Relaxed point defects in SiC (F-43m)

Each is one defect in a periodic cell, named by the atoms that it adds and removes. Nearby atoms may have rearranged, and its site needn't be the most stable one. Unless it was free, the lattice is the bulk crystal's, which may come from another functional.

Zn in place of one Si atom (C36Si35Zn, atomic moments summing to 1.2 μB), loosely relaxed in r2SCAN:
72
Lattice="0 -4.3564 8.7127 8.7127 0 4.3564 -4.3564 8.7127 0" pbc="T T T"
C -1.089 3.269 1.091
C 1.191 1.187 1.185
Si 2.194 -0.014 2.191
Si -0.013 2.181 2.192
Si -2.183 4.359 2.179
Si 2.181 4.364 2.182
Si 0.001 6.532 2.177
C 1.09 -1.09 3.268
C -1.095 1.087 3.27
C 3.281 1.091 3.279
C 1.104 3.276 3.273
C -1.087 5.444 3.263
C 3.27 5.456 3.272
C 1.088 7.619 3.269
Si 0.003 4.354 4.348
Si 0.005 0.003 4.352
Si 4.364 -0.005 4.363
Si -2.176 2.179 4.356
Si 2.184 2.178 4.361
Si 6.521 2.185 4.374
Si 4.354 4.368 4.364
Si -2.175 6.532 4.352
Si 2.175 6.536 4.371
Zn 4.351 8.664 4.362
C 3.271 -1.095 5.443
C 1.094 1.086 5.443
C -1.069 3.264 5.424
C 3.268 3.272 5.448
C -3.26 5.442 5.437
C 1.082 5.434 5.442
C 5.445 5.455 5.447
C 5.44 1.088 5.455
C 3.179 7.57 5.535
Si 0.016 -2.172 6.517
Si 2.185 -0.002 6.53
Si 0.003 2.175 6.528
Si 4.354 2.181 6.537
Si -2.158 4.344 6.511
Si 2.176 4.357 6.537
Si 0.004 6.532 6.535
Si 4.345 6.536 6.541
Si 6.517 -0.014 6.554
C -3.175 3.214 7.532
C 1.095 -1.09 7.619
C 5.422 -1.088 7.642
C -1.077 1.079 7.622
C 3.264 1.09 7.623
C 1.085 3.264 7.621
C 5.444 3.266 7.625
C -1.085 5.441 7.614
C 3.264 5.435 7.636
Si 2.194 -2.175 8.696
Si 6.53 -2.177 8.711
Si 0.006 -0.005 8.713
Si 4.348 0 8.714
Si -2.173 2.18 8.707
Si 2.175 2.178 8.71
Si -0.004 4.353 8.705
Si 4.356 4.352 8.717
C 5.431 -3.263 9.794
C 3.271 -1.077 9.812
C 7.618 -1.078 9.79
C 1.091 1.088 9.802
C 5.441 1.084 9.796
C -1.084 3.265 9.8
C 3.263 3.263 9.801
Si 4.356 -2.174 10.895
Si 6.535 0.006 10.891
Si 4.362 2.182 10.889
Si 2.164 4.344 10.88
C 7.526 -3.166 11.879
C 5.437 -1.075 11.98

Zn in place of one Si atom (C36Si35Zn, charge +1, atomic moments summing to 1.8 μB), relaxed in r2SCAN:
72
Lattice="0 -4.3564 8.7127 8.7127 0 4.3564 -4.3564 8.7127 0" pbc="T T T"
C -1.088 3.27 1.089
C 1.189 1.183 1.187
Si 2.197 -0.011 2.196
Si -0.008 2.19 2.193
Si -2.176 4.354 2.183
Si 2.178 4.36 2.178
Si 0 6.529 2.177
C 1.093 -1.089 3.271
C -1.09 1.092 3.267
C 3.28 1.095 3.28
C 1.102 3.28 3.278
C -1.088 5.445 3.267
C 3.267 5.447 3.269
C 1.085 7.622 3.266
Si 2.16 6.517 4.338
Si 0.005 0.005 4.354
Si 4.359 -0.004 4.362
Si -2.178 2.18 4.352
Si 2.184 2.181 4.363
Si 6.52 2.193 4.369
Si -0.001 4.358 4.351
Si 4.354 4.36 4.363
Si -2.172 6.535 4.358
C 3.269 -1.09 5.445
C 1.094 1.088 5.44
C 5.441 1.092 5.447
C -1.076 3.26 5.43
C 3.27 3.272 5.449
C -3.266 5.445 5.441
C 5.449 5.443 5.449
C 1.085 5.442 5.451
C 3.171 7.528 5.544
Si 0.012 -2.164 6.519
Si 4.352 -2.177 6.533
Si 2.182 0.002 6.531
Si 0.007 2.176 6.529
Si 4.353 2.182 6.538
Si -2.161 4.368 6.515
Si 2.178 4.352 6.535
Si 6.514 0.015 6.552
Si 4.377 6.517 6.555
C -3.169 3.17 7.527
C 1.092 -1.088 7.62
C 5.429 -1.093 7.634
C -1.078 1.08 7.615
C 3.265 1.091 7.622
C 1.086 3.265 7.622
C 5.445 3.267 7.625
C -1.087 5.445 7.623
C 3.26 5.437 7.634
Zn 0 -4.339 8.713
Si 2.193 -2.166 8.701
Si 6.53 -2.179 8.713
Si 0.007 -0.003 8.715
Si 4.349 0.005 8.71
Si -2.16 2.16 8.731
Si 2.174 2.175 8.708
Si -0.002 4.35 8.707
Si 4.36 4.35 8.715
C 5.431 -3.263 9.793
C 3.277 -1.074 9.811
C 7.616 -1.077 9.787
C 1.09 1.088 9.802
C 5.448 1.089 9.795
C -1.086 3.265 9.803
C 3.262 3.265 9.797
Si 4.357 -2.175 10.894
Si 6.534 0.003 10.889
Si 4.335 2.162 10.874
Si 2.162 4.343 10.876
C 7.529 -3.179 11.885
C 5.437 -1.073 11.976

Zn in place of one Si atom (C72Si71Zn, charge -2), relaxed in r2SCAN:
144
Lattice="-8.7127 -6.5346 6.5346 -8.7127 -6.5346 -6.5346 8.7127 -6.5346 6.5346" pbc="T T T"
Si -6.542 -6.509 -4.363
C -7.624 -7.623 -3.27
C -5.427 -5.445 -3.247
Si -10.893 -8.717 -2.18
Si -6.54 -8.706 -2.185
Si -8.713 -6.534 -2.189
Si -4.352 -6.53 -2.172
C -11.983 -9.803 -1.088
C -7.621 -9.804 -1.088
C -3.285 -9.782 -1.089
C -9.799 -7.627 -1.09
C -5.453 -7.618 -1.088
C -3.26 -5.447 -1.084
Si -10.896 -10.892 0.001
Si -6.529 -10.892 -0.001
Si -2.171 -10.898 -0.026
Si -8.713 -8.715 0
Si -4.36 -8.706 -0.004
Si 0 -8.724 0
Si -6.542 -6.534 0
Si -2.17 -6.535 0
Si -4.36 -4.362 0.004
Si 0 -4.345 0
Si -2.171 -2.171 0.026
Zn 0 0 0
C -11.984 -11.979 1.09
C -7.621 -11.986 1.083
C -3.263 -11.98 1.089
C -9.804 -9.804 1.087
C -5.443 -9.802 1.088
C -1.088 -9.804 1.089
C -7.626 -7.627 1.09
C -3.26 -7.622 1.084
C 1.086 -7.624 1.092
C -5.453 -5.451 1.087
C -1.086 -5.444 1.092
C -3.285 -3.287 1.089
C 1.089 -3.264 1.089
C 1.174 -11.895 1.175
C -1.174 -1.174 1.175
Si -10.896 -13.068 2.177
Si -6.529 -13.07 2.177
Si -2.17 -13.094 2.171
Si -13.072 -10.886 2.183
Si -8.71 -10.897 2.172
Si -4.348 -10.896 2.173
Si 0.025 -10.899 2.171
Si -10.885 -8.706 2.185
Si -6.532 -8.717 2.18
Si -2.172 -8.72 2.171
Si 2.18 -8.715 2.182
Si -8.713 -6.534 2.189
Si -4.352 -6.538 2.172
Si 0 -6.534 2.18
Si -2.18 -4.354 2.182
Si 2.172 -4.349 2.172
Si -0.025 -2.171 2.171
C -7.627 -9.821 3.248
C -5.427 -7.623 3.247
C -11.982 -14.157 3.266
C -7.621 -14.157 3.265
C -3.285 -14.158 3.287
C -9.804 -11.981 3.264
C -5.443 -11.981 3.266
C -1.088 -11.981 3.265
C -11.976 -9.8 3.269
C -3.263 -9.804 3.265
C 1.085 -9.782 3.287
C -9.801 -7.623 3.27
C -1.092 -7.622 3.27
C 3.27 -7.622 3.268
C -3.27 -5.447 3.268
C 1.092 -5.447 3.27
C -1.085 -3.287 3.287
C 3.263 -3.265 3.265
Si -2.172 -10.897 4.349
Si -6.54 -15.255 4.363
Si -10.893 -15.249 4.352
Si -8.713 -13.069 4.354
Si -4.36 -13.073 4.363
Si -10.885 -10.883 4.363
Si -6.533 -10.889 4.352
Si 2.18 -10.887 4.354
Si -8.688 -8.705 4.364
Si -4.36 -8.717 4.351
Si 0.002 -8.706 4.362
Si 4.365 -8.707 4.362
Si -6.542 -6.56 4.364
Si -2.184 -6.536 4.357
Si 2.184 -6.533 4.357
Si -4.365 -4.362 4.362
Si -0.002 -4.362 4.363
Si 4.36 -4.351 4.352
C -7.624 -16.339 5.446
C -9.799 -14.159 5.442
C -7.627 -11.979 5.442
C -3.26 -11.985 5.447
C 1.086 -11.977 5.444
C -9.801 -9.799 5.446
C -5.427 -9.822 5.446
C -1.092 -9.799 5.447
C 3.27 -9.801 5.447
C -7.539 -7.709 5.36
C -3.271 -7.624 5.444
C 5.449 -7.623 5.446
C -5.449 -5.446 5.446
C 3.271 -5.444 5.445
C -5.453 -14.156 5.451
C 1.091 -7.618 5.451
C -1.091 -5.451 5.451
Si -4.352 -15.241 6.539
Si -6.543 -13.069 6.534
Si -2.17 -13.069 6.534
Si -4.352 -10.897 6.53
Si 0 -10.889 6.535
Si -6.542 -8.706 6.509
Si -2.184 -8.712 6.533
Si 2.184 -8.712 6.536
Si -4.37 -6.535 6.534
Si 0 -6.534 6.534
Si 4.37 -6.534 6.535
Si -6.542 -17.432 6.56
C -5.427 -16.316 7.623
C -3.26 -14.153 7.622
C -5.453 -11.981 7.618
C -1.086 -11.977 7.624
C -3.27 -9.801 7.622
C 1.092 -9.799 7.622
C -5.449 -7.623 7.623
C -1.091 -7.618 7.618
C 3.271 -7.624 7.624
Si -4.361 -13.065 8.706
Si -2.18 -10.887 8.715
Si 2.172 -10.897 8.72
Si -4.365 -8.707 8.707
Si -0.002 -8.706 8.706
Si 4.36 -8.717 8.718
C -3.286 -11.98 9.782
C 1.089 -11.981 9.804
C -1.085 -9.782 9.782
C 3.263 -9.804 9.804
Si -2.171 -13.044 10.898
Si -0.024 -10.898 10.898
C -1.174 -11.895 11.894

Zn in place of one Si atom (C72Si71Zn, charge -1, atomic moments summing to 0.6 μB), loosely relaxed in r2SCAN:
144
Lattice="-8.7127 -6.5346 6.5346 -8.7127 -6.5346 -6.5346 8.7127 -6.5346 6.5346" pbc="T T T"
C -9.871 -7.697 -5.346
Si -6.534 -6.553 -4.353
C -7.626 -7.631 -3.265
C -5.44 -5.444 -3.26
Si -10.893 -8.718 -2.179
Si -6.536 -8.715 -2.178
Si -8.714 -6.536 -2.182
Si -4.355 -6.538 -2.175
C -11.983 -9.804 -1.087
C -7.621 -9.806 -1.086
C -3.286 -9.782 -1.09
C -9.8 -7.628 -1.09
C -5.453 -7.619 -1.088
C -3.265 -5.446 -1.091
Si -4.346 -13.068 0.001
Si -10.894 -10.892 0.001
Si -6.529 -10.894 0
Si -2.181 -10.887 -0.019
Si -8.712 -8.715 0
Si -4.362 -8.707 -0.002
Si -0.002 -8.716 -0.002
Si -6.541 -6.534 0.001
Si -2.174 -6.535 -0.003
Si -4.358 -4.36 0
Si 0 -4.349 0.001
Si -2.167 -2.172 0.021
C -11.984 -11.981 1.089
C -7.622 -11.985 1.084
C -3.264 -11.978 1.09
C -9.804 -9.803 1.088
C -5.444 -9.803 1.088
C -1.095 -9.797 1.088
C -7.626 -7.626 1.09
C -3.263 -7.621 1.083
C 1.086 -7.624 1.091
C -5.45 -5.447 1.086
C -1.089 -5.445 1.089
C -3.277 -3.28 1.09
C 1.09 -3.268 1.09
C 1.183 -11.872 1.192
Si -10.894 -13.068 2.178
Si -6.529 -13.07 2.175
Si -2.18 -13.087 2.18
Si -13.069 -10.892 2.179
Si -8.709 -10.896 2.173
Si -4.352 -10.894 2.176
Si -0.016 -10.882 2.185
Si -10.885 -8.709 2.185
Si -6.531 -8.716 2.179
Si -2.18 -8.713 2.175
Si 2.176 -8.711 2.179
Si -8.712 -6.535 2.187
Si -4.353 -6.536 2.17
Si -0.002 -6.534 2.18
Si -2.179 -4.357 2.181
Si 2.175 -4.354 2.175
Si -0.021 -2.186 2.181
C -5.427 -7.624 3.247
C -11.983 -14.157 3.265
C -7.621 -14.155 3.264
C -3.285 -14.159 3.286
C -9.803 -11.981 3.265
C -5.444 -11.982 3.266
C -1.094 -11.981 3.27
C -11.978 -9.802 3.268
C -7.624 -9.817 3.253
C -3.265 -9.803 3.266
C 1.086 -9.79 3.279
C -9.799 -7.623 3.274
C -1.093 -7.622 3.269
C 3.269 -7.626 3.267
C -3.268 -5.447 3.266
C 1.091 -5.45 3.269
C -1.087 -3.29 3.288
C 3.265 -3.268 3.267
Si -10.893 -15.249 4.352
Si -6.536 -15.247 4.355
Si -8.711 -13.068 4.354
Si -4.361 -13.071 4.363
Si -10.884 -10.885 4.36
Si -6.531 -10.891 4.354
Si -2.18 -10.894 4.356
Si 2.175 -10.891 4.357
Si -8.686 -8.708 4.363
Si -4.359 -8.717 4.353
Si -0.005 -8.708 4.363
Si 4.365 -8.709 4.36
Si -6.537 -6.558 4.353
Si -2.183 -6.535 4.358
Si 2.182 -6.535 4.357
Si -4.359 -4.359 4.355
Si -0.001 -4.366 4.364
Si 4.359 -4.354 4.355
C -9.869 -18.412 5.375
C -7.625 -16.333 5.439
C -9.8 -14.159 5.441
C -7.626 -11.979 5.444
C -3.261 -11.987 5.449
C 1.085 -11.979 5.445
C -9.799 -9.797 5.447
C -5.426 -9.823 5.446
C -1.093 -9.801 5.448
C 3.269 -9.802 5.443
C -7.532 -7.7 5.371
C -3.271 -7.626 5.445
C 1.09 -7.624 5.446
C 5.454 -7.622 5.448
C -5.446 -5.448 5.44
C 3.271 -5.448 5.444
C -5.453 -14.157 5.451
C -1.091 -5.451 5.451
Si -6.533 -17.421 6.518
Si -4.355 -15.244 6.533
Si -6.54 -13.067 6.536
Si -2.173 -13.072 6.535
Si -4.351 -10.899 6.534
Si -0.002 -10.891 6.537
Si -6.536 -8.719 6.51
Si -2.183 -8.712 6.535
Si 2.182 -8.713 6.534
Zn -8.742 -6.575 6.499
Si -4.364 -6.536 6.533
Si 0 -6.536 6.534
C -5.439 -16.328 7.626
C -3.264 -14.16 7.624
C -5.448 -11.983 7.623
C -1.088 -11.981 7.625
C -3.268 -9.803 7.624
C 1.091 -9.8 7.621
C -5.447 -7.63 7.621
C -1.091 -7.619 7.619
C 3.271 -7.626 7.622
Si -4.357 -13.068 8.71
Si -2.178 -10.889 8.715
Si 2.174 -10.895 8.716
Si -4.36 -8.715 8.711
Si -0.001 -8.706 8.705
Si 4.359 -8.715 8.716
C -3.276 -11.98 9.791
C 1.089 -11.98 9.803
C -1.087 -9.781 9.781
C 3.264 -9.803 9.802
Si -2.166 -13.05 10.9
Si -0.018 -10.888 10.885
